Relaxed structures: Pnma CaTiO3(010) on P4/nmm SmSF(001)

1 cell of CaTiO3(010) on 2 of SmSF(001), with [100] along [110]; the film is strained by +2.0% and +0.4% in the plane and −0.5% along its normal. The learned potential PET-MAD placed the film on the substrate, for up to three pairs of terminations. DFT then relaxed up to 6 Å on each side of the interface, with the rest of the substrate held and the rest of the film rigid, and the same atoms of each slab alone.

The interface (10 Ca, 12 F, 30 O, 12 S, 12 Sm and 10 Ti atoms), relaxed in r2SCAN+rVV10:
86
Lattice="3.8662 3.8662 0 -3.8662 3.8662 0 0 0 51.2" pbc="T T F"
S -1.927 3.867 6.614
S 1.939 3.867 6.614
Sm 0.008 1.929 7.544
Sm 0.008 5.796 7.544
F -1.93 1.934 9.049
F -3.859 3.866 9.049
F 0.007 3.866 9.049
F -1.93 5.8 9.049
Sm -1.935 3.866 10.572
Sm 1.931 3.866 10.572
S 0 1.933 11.377
S 0 5.799 11.377
S -1.933 3.866 13.396
S 1.933 3.866 13.396
Sm 0 1.933 14.254
Sm 0 5.799 14.254
F 0 0 15.813
F -1.933 1.933 15.813
F 1.933 1.933 15.813
F 0 3.866 15.813
Sm -1.933 3.866 17.372
Sm 1.933 3.866 17.372
S 0 1.933 18.23
S 0 5.799 18.23
S -1.933 3.866 20.249
S 1.933 3.866 20.249
Sm 0.001 1.933 21.11
Sm 0 5.8 21.112
F 0.047 3.866 22.63
F 1.933 5.758 22.646
F 1.929 1.969 22.662
F 3.837 3.871 22.678
Sm 1.926 3.87 23.864
S -0.055 2.03 25.218
S 0.01 5.719 25.201
Sm -2.054 3.904 25.8
O 3.609 3.878 27.483
O -1.943 5.4 27.55
Ti 0.067 2.081 27.717
Ti -0.038 5.979 27.688
O -1.947 2.323 27.801
O 0.259 3.871 27.968
Ca 2.041 4.135 29.528
O 0.154 1.612 29.571
Ca -1.804 4.065 29.564
O -0.349 6.061 29.578
O -1.939 2.278 31.157
O 0.304 3.896 31.152
Ti -0.06 2.055 31.452
Ti -0.072 5.897 31.481
O -1.942 5.534 31.744
O 3.558 3.898 31.767
O -0.249 2.358 33.348
Ca 1.784 3.748 33.348
Ca -2.132 3.797 33.347
O 0.343 5.628 33.347
O 3.55 3.924 34.94
O -1.96 5.566 34.941
Ti -0.027 1.991 35.242
Ti -0.026 5.857 35.242
O -1.959 2.284 35.543
O 0.261 3.926 35.545
O 0.195 1.625 37.137
Ca -1.788 4.051 37.137
Ca 2.027 4.099 37.136
O -0.397 6.088 37.137
O -1.959 2.284 38.73
O 0.262 3.926 38.729
Ti -0.027 1.991 39.032
Ti -0.027 5.857 39.032
O 3.55 3.924 39.336
O -1.96 5.566 39.334
O -0.252 2.353 40.904
Ca -2.109 3.797 40.87
Ca 1.781 3.771 40.87
O 0.332 5.631 40.905
O 3.502 3.903 42.531
O -1.984 5.522 42.529
Ti 0.029 2.042 42.855
Ti 0.032 5.909 42.856
O -1.968 2.312 43.102
O 0.291 3.918 43.101
Ca 2.175 4.031 44.451
Ca -1.845 4.191 44.453
O 0.134 1.622 44.683
O -0.398 6.019 44.683

The strained slab of Pnma CaTiO3(010) alone (10 Ca, 30 O and 10 Ti atoms), relaxed in r2SCAN+rVV10:
50
Lattice="3.8662 3.8662 0 -3.8662 3.8662 0 0 0 30.24" pbc="T T F"
O 3.655 3.901 6.502
O -1.962 5.651 6.504
Ti 0.132 1.99 6.839
Ti -0.008 5.997 6.838
O -1.999 2.091 7.004
O 0.093 3.865 7.004
Ca -1.783 3.97 8.47
Ca 1.972 4.082 8.47
O 0.26 1.629 8.631
O -0.367 6.125 8.631
O -1.91 2.29 10.199
O 0.292 3.953 10.197
Ti -0.092 1.934 10.538
Ti -0.066 5.773 10.539
O -1.909 5.601 10.85
O 3.603 3.955 10.851
O -0.229 2.363 12.4
Ca -2.112 3.802 12.4
Ca 1.804 3.752 12.4
O 0.363 5.633 12.4
O 3.57 3.929 13.992
O -1.941 5.571 13.993
Ti -0.007 1.996 14.295
Ti -0.006 5.862 14.295
O -1.939 2.289 14.595
O 0.281 3.931 14.597
O 0.215 1.63 16.189
Ca -1.768 4.056 16.189
Ca 2.047 4.103 16.188
O -0.377 6.093 16.189
O -1.939 2.288 17.782
O 0.282 3.931 17.781
Ti -0.007 1.995 18.084
Ti -0.007 5.862 18.084
O 3.57 3.929 18.388
O -1.94 5.571 18.386
Ca -2.089 3.802 19.922
Ca 1.801 3.775 19.923
O -0.232 2.357 19.956
O 0.352 5.636 19.957
O 3.521 3.907 21.583
O -1.964 5.527 21.582
Ti 0.049 2.047 21.907
Ti 0.052 5.914 21.909
O -1.948 2.316 22.154
O 0.311 3.922 22.153
Ca 2.195 4.036 23.503
Ca -1.825 4.196 23.505
O 0.154 1.627 23.736
O -0.378 6.024 23.735

The interface (10 Ca, 12 F, 30 O, 12 S, 12 Sm and 10 Ti atoms), relaxed in r2SCAN+rVV10:
86
Lattice="3.8662 3.8662 0 -3.8662 3.8662 0 0 0 51.2" pbc="T T F"
S -1.927 3.867 6.528
S 1.939 3.867 6.528
Sm 0.008 1.929 7.458
Sm 0.008 5.796 7.458
F -1.93 1.934 8.963
F -3.859 3.866 8.963
F 0.007 3.866 8.963
F -1.93 5.8 8.963
Sm -1.935 3.866 10.486
Sm 1.931 3.866 10.486
S 0 1.933 11.29
S 0 5.799 11.29
S -1.933 3.866 13.309
S 1.933 3.866 13.309
Sm 0 1.933 14.168
Sm 0 5.799 14.168
F 0 0 15.727
F -1.933 1.933 15.727
F 1.933 1.933 15.727
F 0 3.866 15.727
Sm -1.933 3.866 17.286
Sm 1.933 3.866 17.286
S 0 1.933 18.144
S 0 5.799 18.144
S -1.933 3.866 20.163
S 1.933 3.866 20.163
Sm -0.004 1.938 21.019
Sm 0.004 5.797 21.02
F 0.003 0.005 22.583
F -1.933 1.933 22.552
F 1.931 1.931 22.583
F 0.001 3.87 22.552
Sm 1.945 3.858 24.119
Sm -1.957 3.895 24.202
S -0.048 1.972 24.836
S 0.03 5.763 24.831
O 2.153 3.667 27.034
O -2.124 4.076 27.007
Ca 0.326 2.075 27.415
Ca 0.169 6.112 27.411
O -1.594 2.034 28.72
O 0.105 4.199 28.72
Ti -1.766 3.98 28.901
Ti 2.069 4.006 28.898
O 1.837 2.019 29.22
O 0.098 7.63 29.216
Ca -0.015 1.867 30.897
O -1.482 3.731 30.851
O 1.81 4.31 30.855
Ca -0.051 5.771 30.898
O 1.748 2.026 32.427
O 0.104 7.534 32.428
Ti -1.828 3.959 32.73
Ti 2.038 3.959 32.73
O -1.54 2.028 33.032
O 0.105 4.252 33.03
Ca 0.226 2.201 34.624
O 2.26 3.593 34.625
O -2.199 4.19 34.625
Ca 0.277 6.019 34.624
O -1.54 2.028 36.217
O 0.105 4.252 36.218
Ti -1.829 3.959 36.519
Ti 2.037 3.959 36.52
O 1.748 2.026 36.823
O 0.104 7.534 36.821
Ca -0.018 1.85 38.414
O -1.459 3.73 38.414
O 1.815 4.327 38.414
Ca -0.068 5.766 38.414
O 1.777 2.055 39.964
O 0.135 7.562 39.967
Ti -1.883 3.867 40.268
Ti 1.953 3.896 40.268
O -1.527 2.052 40.608
O 0.133 4.26 40.605
O 2.292 3.588 42.177
O -2.194 4.215 42.177
Ca 0.153 2.183 42.335
Ca 0.264 5.937 42.332
O -1.719 1.962 43.81
O 0.044 4.065 43.81
Ti 2.177 3.955 43.969
Ti -1.831 4.097 43.969
O 1.819 2 44.308
O 0.081 7.603 44.304

The strained slab of Pnma CaTiO3(010) alone (10 Ca, 30 O and 10 Ti atoms), relaxed in r2SCAN+rVV10:
50
Lattice="3.8662 3.8662 0 -3.8662 3.8662 0 0 0 30.24" pbc="T T F"
O 2.193 3.458 6.502
O -2.218 4.002 6.502
Ca 0.368 2.016 6.732
Ca 0.209 6.042 6.731
O -1.507 1.896 8.082
O 0.087 4.168 8.083
Ti -1.782 3.889 8.332
Ti 2.082 3.89 8.333
O 1.683 1.88 8.663
O 0.07 7.359 8.663
Ca -0.036 1.741 10.322
O -1.479 3.606 10.274
O 1.797 4.197 10.274
Ca -0.066 5.638 10.322
O 1.736 1.901 11.854
O 0.092 7.409 11.855
Ti -1.84 3.834 12.156
Ti 2.026 3.834 12.156
O -1.552 1.903 12.459
O 0.093 4.127 12.457
Ca 0.214 2.076 14.05
O 2.248 3.468 14.051
O -2.211 4.065 14.051
Ca 0.265 5.894 14.051
O -1.552 1.903 15.643
O 0.093 4.127 15.644
Ti -1.841 3.834 15.946
Ti 2.025 3.834 15.946
O 1.736 1.901 16.25
O 0.092 7.409 16.247
Ca -0.03 1.725 17.84
O -1.471 3.605 17.84
O 1.803 4.202 17.84
Ca -0.08 5.641 17.84
O 1.765 1.93 19.391
O 0.123 7.438 19.393
Ti -1.895 3.742 19.695
Ti 1.941 3.771 19.694
O -1.539 1.927 20.035
O 0.121 4.135 20.031
O 2.28 3.463 21.604
O -2.206 4.09 21.603
Ca 0.141 2.058 21.761
Ca 0.252 5.812 21.758
O -1.731 1.837 23.236
O 0.032 3.94 23.236
Ti 2.165 3.83 23.395
Ti -1.843 3.972 23.396
O 1.807 1.875 23.735
O 0.069 7.478 23.73
